Relaxed point defects in HgAl2TeSe3 (P1)

Each is one defect in a periodic cell, named by the atoms that it adds and removes. Nearby atoms may have rearranged, and its site needn't be the most stable one. Unless it was free, the lattice is the bulk crystal's, which may come from another functional.

Hg in place of one Te atom (Al14Hg8Se21Te6, charge +2), loosely relaxed in r2SCAN+rVV10:
49
Lattice="3.0064 8.836 5.5203 -8.8909 2.8453 5.61 -0.1784 -5.8047 10.9995" pbc="T T T"
Al -0.209 3.07 3.026
Se -1.363 1.266 3.993
Se 1.377 4.48 4.044
Al 0.06 0.008 5.488
Al 0.033 5.875 5.52
Hg -2.906 2.781 5.689
Te -1.318 -1.495 7.12
Se -4.613 1.301 7.069
Se 1.322 7.24 7.056
Te -1.254 4.352 7.206
Hg -7.046 4.254 7.393
Al -3.076 -0.022 8.39
Al -3.043 5.844 8.415
Se -7.542 1.587 9.508
Se -1.693 1.561 9.546
Se -4.429 4.232 9.544
Se 1.586 4.352 9.527
Se -4.418 -1.642 9.55
Se -1.61 7.394 9.557
Se -4.192 10.155 9.631
Al -3.044 -2.927 11.029
Al -3.004 2.931 11.018
Hg -5.977 -0.036 11.059
Hg -0.055 0.104 11.055
Hg -0.039 5.838 11.098
Al -2.851 8.764 11.073
Hg -5.936 5.731 11.233
Se -1.692 -1.557 12.472
Se -1.731 4.32 12.516
Se -7.645 -1.552 12.551
Se -7.624 4.225 12.644
Te -4.322 1.423 12.699
Te 1.619 1.543 12.667
Te -4.228 7.286 12.716
Al -0.21 3.018 13.837
Al -6.123 -2.843 13.857
Al -6.094 2.9 13.942
Al -5.967 8.794 13.949
Se 1.262 4.564 15.024
Se -7.434 1.261 15.15
Se -1.511 1.396 15.071
Se -4.687 4.467 15.105
Se -4.683 -1.413 15.16
Hg 2.552 2.633 16.237
Al -5.816 0.167 16.466
Hg -3.082 2.987 16.608
Al -5.925 5.894 16.594
Se -4.765 1.403 18.157
Te -1.369 4.416 18.229

Hg in place of one Te atom (Al14Hg8Se21Te6, charge -2), relaxed in r2SCAN+rVV10:
49
Lattice="3.0064 8.836 5.5203 -8.8909 2.8453 5.61 -0.1784 -5.8047 10.9995" pbc="T T T"
Al -0.049 2.751 2.987
Se 1.205 4.548 4.109
Se -1.549 1.286 4.169
Al -0.044 0.031 5.502
Al 0 5.938 5.594
Hg -3.102 2.906 5.669
Hg -8.623 2.923 6.016
Se -4.708 1.303 7.101
Se 1.19 7.227 7.145
Te -1.314 -1.517 7.189
Te -1.337 4.356 7.202
Hg -7.019 4.741 7.286
Al -3.128 -0.007 8.356
Al -3.057 5.922 8.374
Se -4.447 4.31 9.524
Se -4.198 10.069 9.468
Se -4.439 -1.609 9.557
Se -1.7 1.494 9.559
Se -7.665 1.556 9.551
Se 1.576 4.306 9.559
Se -1.618 7.388 9.621
Al -2.956 -2.938 10.911
Al -3.008 2.965 10.925
Hg -6.083 -0.017 11.043
Al -2.925 8.838 11.002
Hg -0.014 -0.153 11.08
Hg -0.023 5.843 11.117
Hg -6.038 5.882 11.115
Se -7.6 -1.658 12.541
Se -1.67 -1.668 12.487
Se -1.727 4.271 12.473
Te -4.332 1.459 12.594
Te 1.599 1.489 12.612
Se -7.605 4.222 12.594
Te -4.294 7.346 12.681
Al -0.192 2.989 13.835
Al -6.04 -2.967 13.853
Al -6.073 2.918 13.906
Al -6.097 8.812 13.917
Se -4.52 -1.378 14.847
Se -1.524 1.361 15.007
Se -4.657 4.494 15.047
Se 1.229 4.48 14.959
Se -7.263 1.241 15.097
Al -5.756 -0.138 16.504
Hg -2.99 2.998 16.575
Al -5.915 5.833 16.583
Se -4.612 1.444 17.947
Te -1.265 4.422 18.122

Hg in place of one Te atom (Al14Hg8Se21Te6, charge +1, atomic moments summing to 0.4 μB), relaxed in r2SCAN+rVV10:
49
Lattice="3.0064 8.836 5.5203 -8.8909 2.8453 5.61 -0.1784 -5.8047 10.9995" pbc="T T T"
Al -0.205 2.848 2.997
Se 1.283 4.425 4.044
Se -1.508 1.232 4.137
Al 0.015 0.01 5.52
Al 0.017 5.851 5.52
Hg -3.012 2.868 5.702
Se -4.629 1.319 7.142
Se 1.318 7.222 7.051
Te -1.303 -1.517 7.18
Te -1.269 4.357 7.23
Hg -7.208 4.543 7.152
Al -3.06 -0.005 8.411
Al -3.045 5.879 8.418
Se -7.586 1.602 9.523
Se -4.419 4.261 9.549
Se -4.412 -1.623 9.565
Se -1.655 1.537 9.591
Se 1.584 4.348 9.555
Se -1.615 7.42 9.589
Se -4.132 10.217 9.665
Al -3.029 -2.913 11.028
Hg -6.01 0.003 11.043
Al -2.988 2.953 11
Hg -0.04 -0.034 11.098
Hg -0.03 5.872 11.117
Al -2.839 8.795 11.119
Hg -5.977 5.771 11.195
Se -1.708 -1.596 12.525
Se -1.71 4.318 12.521
Se -7.615 -1.575 12.553
Se -7.622 4.23 12.642
Te -4.317 1.447 12.666
Te 1.628 1.515 12.659
Te -4.249 7.29 12.712
Al -6.038 -2.828 13.844
Al -0.189 3.002 13.829
Al -6.081 2.914 13.932
Al -5.977 8.792 13.97
Se -4.518 -1.351 14.979
Se 1.27 4.556 15.024
Se -7.347 1.258 15.139
Se -1.498 1.394 15.059
Se -4.67 4.483 15.091
Hg 2.564 2.634 16.256
Al -5.795 -0.009 16.465
Hg -3.096 2.959 16.605
Al -5.911 5.877 16.602
Se -4.732 1.39 18.09
Te -1.354 4.389 18.184

Hg in place of one Te atom (Al14Hg8Se21Te6, charge -1, atomic moments summing to 0.5 μB), loosely relaxed in r2SCAN+rVV10:
49
Lattice="3.0064 8.836 5.5203 -8.8909 2.8453 5.61 -0.1784 -5.8047 10.9995" pbc="T T T"
Hg -0.375 0.409 0.842
Al -0.161 2.55 2.766
Se 1.179 4.315 3.916
Se -1.567 1.194 4.165
Al 0.03 5.767 5.425
Al -0.019 -0.013 5.501
Hg -3.074 2.883 5.667
Se -4.651 1.3 7.121
Hg -6.9 4.597 7.075
Se 1.195 7.026 7.058
Te -1.291 -1.543 7.203
Te -1.295 4.328 7.164
Al -3.079 -0.008 8.372
Al -2.992 5.919 8.365
Se -4.468 -1.59 9.519
Se -7.672 1.517 9.515
Se -4.383 4.296 9.485
Se -1.643 1.494 9.565
Se 1.562 4.269 9.602
Se -1.64 7.463 9.612
Se -4.266 10.475 9.892
Al -3.047 -2.916 10.908
Al -2.967 2.965 10.916
Hg -6.069 -0.019 11.046
Al -2.952 8.893 11.039
Hg 0.021 -0.083 11.107
Hg -6.009 5.85 11.055
Hg -0.037 5.896 11.111
Se -1.666 -1.682 12.434
Se -1.692 4.267 12.472
Se -7.612 -1.605 12.568
Te -4.322 1.475 12.572
Se -7.589 4.22 12.559
Te -4.281 7.285 12.644
Te 1.677 1.459 12.689
Al -0.167 2.961 13.816
Al -6.076 -2.865 13.949
Al -6.049 2.948 13.884
Al -6.068 8.707 13.931
Se -4.444 -1.321 14.871
Se -1.506 1.327 14.975
Se 1.198 4.49 14.993
Se -7.24 1.276 15.107
Se -4.64 4.506 15.06
Al -5.648 0.014 16.45
Hg -2.953 2.985 16.517
Al -5.894 5.83 16.627
Se -4.581 1.492 18.013
Te -1.362 4.46 18.159

Hg in place of one Al atom (Al13Hg8Se21Te7, charge -1), relaxed in r2SCAN+rVV10:
49
Lattice="3.0064 8.836 5.5203 -8.8909 2.8453 5.61 -0.1784 -5.8047 10.9995" pbc="T T T"
Al -0.019 2.929 2.827
Se -1.368 1.31 3.98
Se 1.422 4.485 3.958
Al 0.004 0.043 5.475
Al 0.121 5.83 5.463
Hg -2.932 2.894 5.591
Se 1.371 7.224 6.981
Se -4.604 1.385 7.091
Te -1.105 4.247 7.097
Te -1.332 -1.456 7.155
Te -7.148 4.308 7.171
Al -3.085 0.055 8.381
Hg -3.029 5.806 8.381
Se -4.412 -1.569 9.559
Se -7.602 1.497 9.602
Se -1.694 1.59 9.595
Se 1.544 4.369 9.56
Se -1.45 7.596 9.611
Se -4.268 10.083 9.614
Se -4.537 4.038 9.694
Al -3.022 -2.893 10.989
Hg -6.012 -0.026 11.131
Hg -0.089 0.01 11.054
Al -3.021 2.926 11.101
Hg -5.911 5.76 11.141
Hg -0.097 5.938 11.107
Al -2.815 8.836 11.075
Hg -5.865 11.632 11.168
Se -1.728 -1.563 12.511
Se -7.651 -1.636 12.554
Te 1.606 1.524 12.62
Se -7.612 4.233 12.608
Se -1.696 4.31 12.557
Te -4.228 7.318 12.693
Te -4.306 1.379 12.78
Al -6.144 -2.955 13.881
Al -6.106 2.913 13.915
Al -0.166 3.005 13.857
Al -6.005 8.779 13.939
Se -7.468 1.295 15.05
Se -4.695 4.496 15.048
Se 1.259 4.548 15.028
Se -4.747 -1.409 15.065
Se -1.456 1.378 15.056
Al -6.023 0.051 16.495
Hg -3.136 2.887 16.591
Al -5.944 5.872 16.556
Se -4.886 1.497 17.957
Te -1.389 4.412 18.116

Al in place of one Se atom (Al15Hg7Se20Te7, charge +1), relaxed in r2SCAN+rVV10:
49
Lattice="3.0064 8.836 5.5203 -8.8909 2.8453 5.61 -0.1784 -5.8047 10.9995" pbc="T T T"
Al -0.032 2.907 2.747
Se -1.372 1.407 4.049
Se 1.408 4.445 4.127
Al -0.018 0.029 5.457
Hg -3.099 2.836 5.606
Al 0.155 6.005 5.586
Se 1.789 7.317 6.677
Se -4.824 1.215 6.841
Te -1.249 4.364 7.086
Te -1.359 -1.43 7.177
Te -7.216 4.262 7.157
Al -3.229 0.03 8.285
Al -2.946 5.785 8.445
Al -5.408 8.644 9.1
Se -7.646 1.537 9.532
Se -1.746 1.561 9.508
Se 1.52 4.306 9.502
Se -4.446 -1.575 9.612
Se -4.352 4.199 9.566
Se -1.601 7.385 9.558
Al -3.23 8.533 10.893
Hg -5.963 0.139 11.004
Al -3.051 -2.83 11.117
Hg -0.202 0.012 11.062
Al -2.935 2.953 11.057
Hg 0.022 5.864 11.129
Hg -5.834 5.606 11.317
Se -7.722 -1.34 12.474
Se -1.769 -1.45 12.643
Se -7.642 4.209 12.631
Se -1.591 4.262 12.555
Te -4.3 1.484 12.734
Te 1.652 1.573 12.724
Te -4.182 7.14 12.88
Al -6.012 8.758 13.893
Al -6.293 -2.515 13.959
Al -6.093 2.946 13.964
Al -0.139 3.095 14.078
Se -1.505 1.414 15.133
Se -4.707 -1.155 15.161
Se -7.441 1.382 15.186
Se -4.674 4.466 15.181
Se 1.244 4.524 15.323
Al -5.881 5.977 16.59
Al -6.098 0.089 16.672
Hg -2.91 3.107 16.66
Se -4.642 1.426 18.155
Te -1.522 4.647 18.435
Hg -5.074 5.597 21.234

Al in place of one Se atom (Al15Hg7Se20Te7, charge +3), loosely relaxed in r2SCAN+rVV10:
49
Lattice="3.0064 8.836 5.5203 -8.8909 2.8453 5.61 -0.1784 -5.8047 10.9995" pbc="T T T"
Al -0.087 2.89 2.796
Se 1.3 4.441 4.018
Se -1.408 1.239 4.163
Al 0.014 5.901 5.422
Al 0.044 -0.131 5.644
Hg -3.046 2.957 5.644
Se 1.504 7.163 6.973
Te -1.444 -1.663 7.1
Se -4.511 1.361 7.225
Te -1.172 4.331 7.19
Te -7.164 4.231 7.27
Al -3.303 5.435 8.073
Al -3.041 -0.134 8.486
Al 0.096 8.326 8.664
Se -4.459 -1.708 9.646
Se -1.668 1.506 9.556
Se 1.517 4.339 9.63
Se -7.569 1.45 9.666
Se -4.434 4.212 9.685
Se -4.311 9.986 9.656
Hg -0.332 6.54 10.496
Al -2.98 -2.955 11.04
Al -2.889 2.953 11.042
Hg -0.074 0.01 11.08
Hg -5.949 -0.088 11.219
Hg -6.056 5.83 11.238
Al -3.191 9.181 11.536
Se -1.525 4.483 12.258
Se -7.617 -1.69 12.614
Se -1.783 -1.586 12.563
Te -4.269 1.468 12.716
Te 1.619 1.467 12.682
Se -7.641 4.221 12.659
Te -4.172 7.171 12.774
Al -0.17 3.095 13.687
Al -6.085 2.906 13.94
Al -6.181 -2.984 13.993
Al -5.923 8.636 14.122
Se -1.47 1.439 14.956
Se 1.24 4.564 14.994
Se -4.749 -1.4 15.078
Se -7.454 1.279 15.093
Se -4.675 4.484 15.094
Hg -3.218 2.76 16.425
Hg -9.035 -2.802 16.527
Al -6.089 -0.006 16.548
Al -5.964 5.842 16.621
Se -4.761 1.334 18.094
Te -1.48 4.265 18.167

Al in place of one Se atom (Al15Hg7Se20Te7, charge +5), relaxed in r2SCAN+rVV10:
49
Lattice="3.0064 8.836 5.5203 -8.8909 2.8453 5.61 -0.1784 -5.8047 10.9995" pbc="T T T"
Hg -0.347 0.257 0.354
Al -0.045 2.858 2.79
Se -1.356 1.31 4.028
Se 1.354 4.367 4.219
Al 0.047 0.035 5.503
Hg -2.884 2.755 5.642
Al 0.003 6.016 5.567
Se -4.612 1.364 7.13
Se 1.291 7.274 7.108
Te -1.311 -1.426 7.178
Te -7.089 4.228 7.216
Te -1.259 4.398 7.164
Al -3.041 0.064 8.457
Al -2.959 5.818 8.551
Se -1.575 1.639 9.543
Se -4.321 4.141 9.541
Se 1.552 4.293 9.518
Se -1.538 7.464 9.548
Se -4.427 -1.553 9.588
Se -7.572 1.565 9.565
Hg -0.255 -0.121 10.945
Al -2.997 -2.811 11.011
Hg -5.98 0.112 11.048
Al -2.893 2.927 11.078
Hg 0.102 5.827 11.156
Hg -5.703 5.389 11.351
Al -2.475 8.389 11.458
Te 1.501 1.712 12.484
Se -7.709 -1.458 12.617
Se -1.727 -1.515 12.607
Se -1.668 4.375 12.552
Te -4.274 1.443 12.729
Se -7.636 4.269 12.669
Te -4.344 7.313 12.751
Al -5.727 -2.309 13.463
Al -6.091 2.905 13.914
Al -0.264 3.116 14.003
Al -6.04 8.843 14.038
Se -4.641 4.505 15.018
Se 1.282 4.646 15.006
Se -7.439 1.309 15.105
Se -1.555 1.416 15.057
Se -4.537 -1.25 15.175
Al -6.074 -0.015 16.494
Hg -2.894 3.283 16.457
Al -5.742 6 16.481
Se -4.637 1.381 18.037
Te -1.311 4.495 18.293
Al -6.463 2.42 19.123

Al in place of one Se atom (Al15Hg7Se20Te7, charge -1), relaxed in r2SCAN+rVV10:
49
Lattice="3.0064 8.836 5.5203 -8.8909 2.8453 5.61 -0.1784 -5.8047 10.9995" pbc="T T T"
Al -0.014 2.979 2.833
Se -1.374 1.394 4.02
Se 1.385 4.524 4.067
Al 0.008 0.051 5.42
Hg -3.15 2.841 5.529
Al 0.079 5.865 5.584
Se -4.72 1.208 6.916
Te -1.304 -1.448 7.106
Te -1.327 4.243 7.083
Te -7.253 4.327 7.151
Se 1.176 7.199 7.221
Al -3.102 0.057 8.285
Al -2.999 5.751 8.396
Se -4.389 -1.528 9.532
Se -7.684 1.529 9.467
Se 1.513 4.191 9.509
Se -1.645 1.535 9.565
Se -4.348 4.176 9.607
Se -1.6 7.263 9.588
Hg -5.936 0.179 10.918
Al -3.086 8.604 10.924
Al -2.973 -2.79 10.996
Al -2.895 2.937 11.057
Hg 0.046 5.817 11.087
Hg -5.894 11.227 11.059
Hg 0.019 0.057 11.182
Hg -5.923 5.77 11.151
Se -7.628 -1.36 12.339
Se -1.718 -1.443 12.568
Se -7.567 4.191 12.571
Se -1.577 4.259 12.565
Te -4.27 1.444 12.707
Te 1.832 1.572 12.782
Te -4.259 7.185 12.816
Al -6.295 -2.796 13.706
Al -6.039 2.936 13.935
Al -6.092 8.704 13.939
Al -0.045 3.074 13.993
Se -4.815 -1.343 15.025
Se -7.389 1.371 15.146
Se -1.402 1.414 15.085
Se 1.311 4.654 15.111
Se -4.609 4.421 15.162
Al -6.031 0.014 16.584
Al -5.85 5.919 16.562
Hg -2.954 2.918 16.718
Se -4.656 1.337 18.092
Te -1.341 4.582 18.181
Al -4.68 4.281 20.379

Al in place of one Se atom (Al15Hg7Se20Te7, charge -3), loosely relaxed in r2SCAN+rVV10:
49
Lattice="3.0064 8.836 5.5203 -8.8909 2.8453 5.61 -0.1784 -5.8047 10.9995" pbc="T T T"
Hg 0.006 0.03 0.13
Al 0.006 2.889 2.79
Se -1.363 1.309 3.988
Se 1.373 4.438 4.061
Hg -2.924 3.013 5.447
Al 0.049 0.058 5.459
Al 0.061 5.855 5.498
Se -4.522 1.287 6.925
Se 1.368 7.198 6.998
Te -7.103 4.359 7.148
Te -1.219 -1.465 7.179
Te -1.303 4.403 7.168
Al -3.448 5.957 8.006
Al -3.038 0.042 8.336
Se 1.558 4.371 9.542
Se -1.768 7.268 9.48
Se -4.366 -1.536 9.558
Se -7.588 1.487 9.581
Se -1.651 1.556 9.571
Se -4.338 4.104 9.556
Se -4.292 10.143 9.61
Al -3.031 -2.891 11.035
Hg -0.003 -0.1 10.97
Hg -0.041 6.125 11.03
Al -2.838 8.765 10.962
Al -2.935 2.951 11.059
Hg -5.773 5.679 11.089
Hg -5.99 -0.018 11.151
Se -7.657 -1.625 12.529
Se -1.687 -1.544 12.513
Se -1.643 4.337 12.509
Te 1.564 1.595 12.561
Se -7.55 4.26 12.557
Te -4.277 1.44 12.733
Te -4.208 7.319 12.681
Al -6.089 -2.942 13.825
Al -0.183 3.052 13.89
Al -5.999 8.762 13.925
Al -6.066 2.967 13.953
Se 1.26 4.589 15.032
Se -4.816 -1.366 15.072
Se -7.304 1.269 15.084
Se -1.417 1.417 15.073
Se -4.622 4.474 15.076
Al -5.886 5.865 16.484
Al -5.65 0.318 16.839
Hg -3.5 2.228 16.942
Te -1.469 4.401 17.994
Al -5.376 2.023 18.758

Al in place of one Se atom (Al15Hg7Se20Te7, charge +2, atomic moments summing to 0.5 μB), loosely relaxed in r2SCAN+rVV10:
49
Lattice="3.0064 8.836 5.5203 -8.8909 2.8453 5.61 -0.1784 -5.8047 10.9995" pbc="T T T"
Al -0.015 2.962 2.788
Se 1.359 4.433 4.1
Se -1.339 1.385 4.177
Al 0.041 5.873 5.497
Al -0.018 -0.186 5.589
Hg -3.097 3.025 5.876
Te -1.849 -1.687 6.709
Se 1.613 7.185 6.921
Se 1.173 1.245 7.101
Se -4.681 1.298 7.148
Se -4.496 7.133 7.22
Te -7.114 4.23 7.315
Te -1.163 4.382 7.295
Al -3.136 -0.114 8.382
Al 0.306 8.573 8.47
Al -2.981 5.821 8.582
Se -1.725 1.45 9.512
Se -4.464 -1.711 9.602
Se -4.256 9.983 9.621
Se -7.548 1.436 9.666
Se -4.362 4.202 9.653
Se 1.519 4.392 9.715
Hg -1.085 7.028 10.233
Al -2.916 -2.904 10.959
Hg -0.065 0.041 11.038
Al -2.916 2.887 11.072
Hg -5.966 -0.139 11.227
Hg -6.065 5.615 11.26
Al -3.041 8.797 11.273
Se -1.571 4.347 12.332
Se -1.743 -1.563 12.53
Se -7.608 -1.726 12.632
Te -4.286 1.392 12.733
Te 1.628 1.439 12.686
Te -4.266 7.1 12.783
Al -0.176 3.039 13.717
Al -6.121 -2.973 14.011
Al -6.093 2.828 13.969
Al -5.925 8.621 14.139
Se 1.286 4.577 14.926
Se -1.443 1.407 15.036
Se -4.69 -1.403 15.132
Se -4.695 4.428 15.109
Se -7.414 1.214 15.172
Hg -8.906 -2.743 16.448
Hg -3.245 2.707 16.477
Al -5.972 5.829 16.614
Al -5.979 -0.011 16.65
Te -1.445 4.365 18.051

Al in place of one Se atom (Al15Hg7Se20Te7, charge +4, atomic moments summing to 0.6 μB), loosely relaxed in r2SCAN+rVV10:
49
Lattice="3.0064 8.836 5.5203 -8.8909 2.8453 5.61 -0.1784 -5.8047 10.9995" pbc="T T T"
Al -0.077 2.918 2.817
Se 1.3 4.471 4.036
Se -1.378 1.271 4.23
Al -0.003 5.928 5.426
Al 0.136 -0.097 5.647
Hg -3.068 3.003 5.667
Se 1.535 7.165 6.969
Te -1.463 -1.651 7.075
Se -4.486 1.332 7.213
Te -1.207 4.401 7.236
Te -7.192 4.242 7.252
Al -3.45 5.377 7.999
Al -3.078 -0.122 8.571
Al 0.226 8.342 8.701
Se -1.649 1.504 9.557
Se 1.543 4.289 9.569
Se -4.477 -1.737 9.67
Se -7.548 1.435 9.67
Se -4.499 4.157 9.673
Se -4.32 9.969 9.651
Hg -0.263 6.361 10.415
Al -2.895 2.955 11.02
Al -2.987 -2.969 11.075
Hg -0.094 0.009 11.14
Hg -6.033 5.851 11.214
Hg -5.931 -0.093 11.251
Al -3.21 9.188 11.55
Se -1.519 4.497 12.226
Se -7.612 -1.698 12.611
Se -1.807 -1.582 12.597
Te -4.257 1.479 12.733
Te 1.626 1.476 12.692
Se -7.624 4.264 12.68
Te -4.139 7.148 12.77
Al -0.156 3.121 13.675
Al -6.078 2.927 13.943
Al -6.178 -3.003 13.996
Al -5.89 8.622 14.098
Se -7.525 1.318 15.04
Se -1.463 1.484 14.954
Se 1.25 4.619 14.973
Se -4.764 -1.39 15.061
Se -4.644 4.474 15.104
Hg -9.024 -2.8 16.478
Al -6.162 -0.007 16.489
Hg -3.223 2.736 16.463
Al -5.945 5.823 16.619
Se -4.852 1.331 18.051
Te -1.464 4.213 18.215

Al in place of one Se atom (Al15Hg7Se20Te7, charge -2, atomic moments summing to 0.4 μB), relaxed in r2SCAN+rVV10:
49
Lattice="3.0064 8.836 5.5203 -8.8909 2.8453 5.61 -0.1784 -5.8047 10.9995" pbc="T T T"
Hg -0.008 0.101 0.163
Al 0.017 2.916 2.777
Se -1.325 1.306 3.961
Se 1.373 4.46 4.079
Al 0.06 0.037 5.446
Hg -2.887 2.949 5.437
Al 0.05 5.898 5.514
Se -4.528 1.274 6.9
Se 1.382 7.227 7.007
Te -1.261 -1.494 7.125
Te -7.063 4.396 7.155
Te -1.344 4.432 7.158
Al -3.533 5.879 8.034
Al -3.056 0.017 8.318
Se -1.844 7.258 9.427
Se -1.649 1.534 9.537
Se 1.569 4.362 9.512
Se -4.382 -1.554 9.556
Se -7.563 1.486 9.565
Se -4.383 4.079 9.574
Se -4.317 10.16 9.628
Hg -0.047 -0.142 10.937
Al -3.051 -2.918 11.024
Al -2.917 2.931 11.04
Hg -0.073 6.073 10.957
Al -2.86 8.754 10.958
Hg -5.81 5.66 11.139
Hg -5.983 -0.017 11.151
Se -7.659 -1.608 12.546
Se -1.715 -1.555 12.506
Te 1.573 1.561 12.528
Se -1.612 4.315 12.484
Se -7.571 4.226 12.59
Te -4.261 1.435 12.722
Te -4.204 7.305 12.673
Al -6.094 -2.932 13.824
Al -0.168 3.027 13.895
Al -5.983 8.771 13.915
Al -6.027 2.968 13.958
Se -4.594 4.53 15.038
Se 1.263 4.588 15.017
Se -4.759 -1.391 15.061
Se -1.446 1.45 15.102
Se -7.16 1.273 15.212
Al -5.871 5.886 16.484
Al -5.462 0.258 16.883
Hg -3.635 2.395 16.891
Te -1.497 4.37 18.007
Al -5.374 2.178 18.942

Al in place of one Te atom (Al15Hg7Se21Te6, charge +1), relaxed in r2SCAN+rVV10:
49
Lattice="3.0064 8.836 5.5203 -8.8909 2.8453 5.61 -0.1784 -5.8047 10.9995" pbc="T T T"
Hg -0.134 0.831 0.998
Al -0.363 2.758 2.792
Se 1.234 4.211 3.836
Se -1.586 1.172 4.095
Al 0.1 5.794 5.363
Al -0.029 -0.005 5.495
Hg -2.894 3.007 5.537
Al -6.303 3.317 6.44
Se 1.456 7.155 6.761
Se -4.637 1.373 6.991
Te -1.373 -1.474 7.193
Te -1.195 4.37 7.169
Al -2.995 5.866 8.38
Al -3.058 0.088 8.474
Se -4.51 -1.508 9.486
Se -7.67 1.564 9.478
Se -4.367 4.237 9.507
Se -1.63 7.468 9.548
Se -1.616 1.574 9.626
Se 1.548 4.35 9.557
Se -4.186 10.685 10.081
Al -3.144 -2.869 10.911
Al -2.967 2.981 11.023
Al -2.953 8.79 11.024
Hg -6.097 0.035 11.06
Hg -6.017 5.718 11.113
Hg -0.074 5.872 11.132
Hg 0.019 -0.044 11.175
Se -1.837 -1.546 12.455
Se -7.677 -1.545 12.555
Te -4.36 1.471 12.637
Se -7.631 4.174 12.621
Se -1.698 4.312 12.569
Te -4.289 7.244 12.643
Te 1.679 1.524 12.731
Al -6.06 -2.772 13.838
Al -0.152 3.006 13.908
Al -6.07 8.767 13.861
Al -6.132 2.852 13.982
Se -4.479 -1.252 14.869
Se -1.513 1.331 14.982
Se -4.719 4.453 15.091
Se 1.223 4.528 15.135
Se -7.357 1.164 15.237
Hg -3.09 2.879 16.54
Al -5.774 -0.114 16.57
Al -5.943 5.872 16.6
Se -4.712 1.369 18.104
Te -1.451 4.432 18.127

Al in place of one Te atom (Al15Hg7Se21Te6, charge +3), loosely relaxed in r2SCAN+rVV10:
49
Lattice="3.0064 8.836 5.5203 -8.8909 2.8453 5.61 -0.1784 -5.8047 10.9995" pbc="T T T"
Al -0.14 -0.036 2.379
Al -0.363 3.375 3.085
Se -1.298 1.387 4.006
Se 1.43 4.519 4.02
Al 0.09 5.95 5.459
Al 0.055 0.048 5.588
Hg -3.339 3.045 6.048
Te -1.321 -1.501 7.11
Se -4.749 1.225 7.147
Te -1.207 4.364 7.137
Se 1.234 7.087 7.293
Al -3.091 -0.045 8.365
Al -2.991 5.869 8.375
Se -4.424 -1.735 9.449
Se -4.388 4.224 9.443
Se -7.692 1.517 9.541
Se -1.684 1.557 9.453
Se 1.492 4.164 9.632
Se -1.647 7.439 9.57
Se -4.28 10.264 9.628
Al -2.972 -2.994 10.896
Al -2.924 2.989 10.922
Hg 0.034 0.239 10.962
Al -2.968 8.816 11.009
Hg -5.849 5.679 11.131
Hg -0.071 5.869 11.075
Hg -5.651 -0.334 11.275
Se -1.664 -1.509 12.295
Se -7.604 -1.578 12.541
Se -1.666 4.276 12.501
Te -4.273 1.558 12.642
Se -7.607 4.323 12.62
Te 1.729 1.434 12.697
Te -4.243 7.268 12.694
Al -6.084 -2.93 13.822
Al -0.096 2.974 13.794
Al -6.084 2.979 13.884
Al -6.07 8.538 14.042
Se 1.341 4.545 14.912
Se -4.547 -1.426 14.984
Se -7.372 1.292 15.049
Se -1.474 1.4 15.013
Se -4.615 4.483 15.058
Al -5.524 0.359 16.132
Hg -3.029 2.999 16.569
Al -5.875 5.804 16.618
Hg -8.637 -2.446 16.667
Se -4.734 1.374 18.062
Te -1.282 4.397 18.166

Al in place of one Te atom (Al15Hg7Se21Te6, charge +5), loosely relaxed in r2SCAN+rVV10:
49
Lattice="3.0064 8.836 5.5203 -8.8909 2.8453 5.61 -0.1784 -5.8047 10.9995" pbc="T T T"
Al -0.518 3.36 3.135
Se -1.422 1.343 3.915
Se 1.29 4.625 3.948
Al -0.024 0.217 5.503
Hg -2.833 3.099 5.503
Al 0.013 6.012 5.534
Se -4.478 1.239 6.942
Te -1.295 -1.502 6.999
Se 1.17 1.516 7.066
Se 1.341 7.337 7.074
Te -1.221 4.391 7.235
Al -3.089 5.888 8.245
Al -2.948 -0.113 8.443
Al -5.57 2.417 8.681
Se -4.428 -1.686 9.465
Se -1.668 1.576 9.514
Se 1.582 4.429 9.485
Se -1.709 7.381 9.519
Se -7.538 1.558 9.639
Se -4.308 10.118 9.575
Se -4.486 4.28 9.669
Al -3.063 -2.963 11.007
Hg 0.02 0.07 11.033
Hg -0.094 5.86 11.025
Al -3.02 8.725 10.98
Al -2.905 2.887 11.065
Hg -5.795 -0.332 11.253
Hg -6.273 6.07 11.338
Se -1.813 -1.423 12.374
Se -1.748 4.381 12.499
Se -7.701 -1.555 12.555
Te 1.597 1.591 12.614
Te -4.37 1.489 12.675
Te -4.215 7.236 12.724
Al -6.198 -2.935 13.792
Al -0.218 3.063 13.808
Al -5.981 8.787 13.836
Al -6.146 3.003 13.877
Se -4.726 -1.445 15.002
Se -7.463 1.3 14.994
Se -1.546 1.443 15.043
Se -4.7 4.522 15.042
Se 1.268 4.625 14.956
Al -5.649 0.369 16.129
Hg 2.471 2.679 16.151
Al -5.954 5.918 16.532
Hg -3.13 3.037 16.552
Se -4.878 1.39 18.066
Te -1.392 4.376 18.196

Al in place of one Te atom (Al15Hg7Se21Te6, charge -1), relaxed in r2SCAN+rVV10:
49
Lattice="3.0064 8.836 5.5203 -8.8909 2.8453 5.61 -0.1784 -5.8047 10.9995" pbc="T T T"
Al -0.003 2.827 2.981
Se -1.474 1.312 4.137
Se 1.299 4.546 4.084
Al -0.023 0.031 5.513
Hg -3.037 2.912 5.635
Al 0.038 5.925 5.553
Hg -8.649 2.903 5.922
Se 1.301 7.259 7.038
Se -4.668 1.311 7.055
Al -7.233 4.515 7.131
Te -1.31 -1.521 7.183
Te -1.295 4.368 7.193
Al -3.118 -0.007 8.35
Al -3.042 5.906 8.375
Se -1.709 1.527 9.538
Se -7.632 1.576 9.55
Se -4.455 4.303 9.514
Se 1.589 4.342 9.536
Se -4.26 10.078 9.519
Se -4.415 -1.616 9.562
Se -1.604 7.393 9.593
Al -3.022 2.96 10.942
Al -2.967 -2.944 10.956
Al -2.914 8.821 10.998
Hg -0.066 -0.07 11.059
Hg -6.053 -0.031 11.054
Hg -0.023 5.85 11.115
Hg -6.003 5.856 11.173
Se -1.657 -1.654 12.497
Se -7.623 -1.628 12.542
Se -1.725 4.282 12.476
Te -4.329 1.448 12.619
Te 1.592 1.505 12.6
Se -7.6 4.221 12.617
Te -4.245 7.326 12.702
Al -0.2 2.981 13.836
Al -6.096 -2.951 13.873
Al -6.076 2.905 13.931
Al -6.045 8.822 13.905
Se -4.605 -1.376 14.936
Se -1.526 1.35 15.016
Se 1.236 4.445 15.02
Se -7.316 1.255 15.128
Se -4.66 4.481 15.067
Al -5.846 -0.098 16.566
Hg -3.017 2.966 16.587
Al -5.92 5.856 16.573
Se -4.655 1.424 18.008
Te -1.314 4.42 18.158
